Relaxed crystal structures

AgBi5S8 (F-43m), relaxed in r2SCAN+rVV10:
{"group": "F-43m", "cell": {"a": 11.561}, "sites": [["Ag", "4a", 0, 0, 0], ["Bi", "4c", 0.25, 0.25, 0.25], ["Bi", "16e", 0.6295, 0.6295, 0.6295], ["S", "16e", 0.3829, 0.3829, 0.3829], ["S", "16e", 0.87, 0.87, 0.87]]}
